Relaxed structures: P63mc CdS(11-20) on I4/mmm Ba2ZrS4(001)

1 cell of CdS(11-20) on 2 of Ba2ZrS4(001), with [1-100] along [1-10]; the film is strained by +3.7% and −2.4% in the plane and −0.4% along its normal. The learned potential PET-MAD placed the film on the substrate, for up to three pairs of terminations. DFT then relaxed up to 6 Å on each side of the interface, with the rest of the substrate held and the rest of the film rigid, and the same atoms of each slab alone.

The interface (12 Ba, 18 Cd, 42 S and 6 Zr atoms), relaxed in r2SCAN+rVV10:
78
Lattice="4.9585 4.9585 0 -4.9585 4.9585 0 0 0 53.76" pbc="T T F"
S -0.006 4.953 6.924
S 4.953 4.953 6.924
Ba -2.472 2.478 7.359
Ba -2.472 7.436 7.359
S 0.006 2.477 9.498
Zr -4.955 4.956 9.462
S -2.478 4.956 9.497
Zr 0.003 4.956 9.462
S 2.48 4.956 9.497
S 0.006 7.435 9.498
Ba -2.479 2.479 11.733
Ba 2.479 2.479 11.733
S 0 0 12.076
S 0 4.958 12.076
S -2.479 2.479 14.8
S 2.479 2.479 14.8
Ba 0 0 15.143
Ba 0 4.958 15.143
Zr -2.479 2.479 17.379
S 0 2.479 17.379
Zr 2.479 2.479 17.379
S -2.479 4.958 17.379
S 2.479 4.958 17.379
S 0 7.438 17.379
Ba 0 0 19.615
Ba 0 4.958 19.615
S -2.479 2.479 19.958
S 2.479 2.479 19.958
S 0 0 22.682
S 0 4.958 22.682
Ba -2.479 2.479 23.024
Ba 2.479 2.479 23.024
S -0.024 2.482 25.192
S -2.483 4.982 25.19
Zr -0.006 0.006 25.261
Zr -0.007 4.963 25.261
S 2.477 4.967 25.297
S -0.008 7.439 25.294
Ba 2.398 2.44 27.457
Ba -2.445 2.564 27.457
S -0.062 4.791 27.838
S -4.786 5.014 27.839
Cd 4.195 4.828 30.286
Cd 0.129 5.722 30.287
S 2.463 6.676 30.332
S -1.72 7.452 30.334
S -0.046 4.188 32.287
S -4.191 5.002 32.288
Cd 1.749 2.382 32.357
Cd -2.384 3.207 32.356
Cd 4.242 4.854 34.356
Cd 0.099 5.67 34.357
S 2.436 6.663 34.387
S -1.71 7.476 34.39
Cd 1.745 2.38 36.427
Cd -2.391 3.201 36.426
S -0.049 4.204 36.427
S -4.209 5.005 36.427
Cd 4.224 4.859 38.493
Cd 0.089 5.68 38.492
S 2.43 6.683 38.493
S -1.73 7.484 38.492
Cd 1.745 2.38 40.558
Cd -2.391 3.201 40.557
S -0.049 4.204 40.558
S -4.209 5.005 40.558
Cd 4.195 4.869 42.577
Cd 0.087 5.718 42.574
S 2.424 6.721 42.644
S -1.763 7.491 42.64
Cd -2.364 3.243 44.749
S -0.043 4.265 44.665
S -4.265 5.004 44.665
Cd 1.722 2.366 44.75
Cd 0.119 6.228 46.247
Cd 3.692 4.842 46.254
S 2.422 6.842 46.856
S -1.879 7.496 46.857

The strained slab of P63mc CdS(11-20) alone (18 Cd and 18 S atoms), relaxed in r2SCAN+rVV10:
36
Lattice="4.9585 4.9585 0 -4.9585 4.9585 0 0 0 30.24" pbc="T T F"
S 2.413 6.846 6.756
S -1.889 7.497 6.755
Cd 3.683 4.844 7.359
Cd 0.11 6.23 7.365
Cd 1.712 2.368 8.862
Cd -2.373 3.245 8.863
S -0.052 4.268 8.947
S -4.274 5.006 8.949
Cd 4.186 4.871 11.035
Cd 0.077 5.721 11.039
S 2.415 6.722 10.969
S -1.773 7.493 10.973
Cd 1.735 2.384 13.055
Cd -2.401 3.205 13.054
S -0.059 4.207 13.055
S -4.219 5.008 13.055
Cd 4.214 4.863 15.12
Cd 0.079 5.684 15.12
S 2.42 6.687 15.12
S -1.74 7.488 15.12
Cd 1.735 2.384 17.186
Cd -2.401 3.205 17.185
S -0.059 4.207 17.186
S -4.219 5.008 17.186
Cd 4.185 4.873 19.205
Cd 0.077 5.722 19.202
S 2.414 6.725 19.272
S -1.774 7.495 19.268
S -0.053 4.269 21.293
S -4.275 5.008 21.293
Cd 1.712 2.37 21.378
Cd -2.374 3.247 21.377
Cd 3.682 4.846 22.881
Cd 0.109 6.232 22.875
S 2.412 6.846 23.483
S -1.889 7.5 23.485
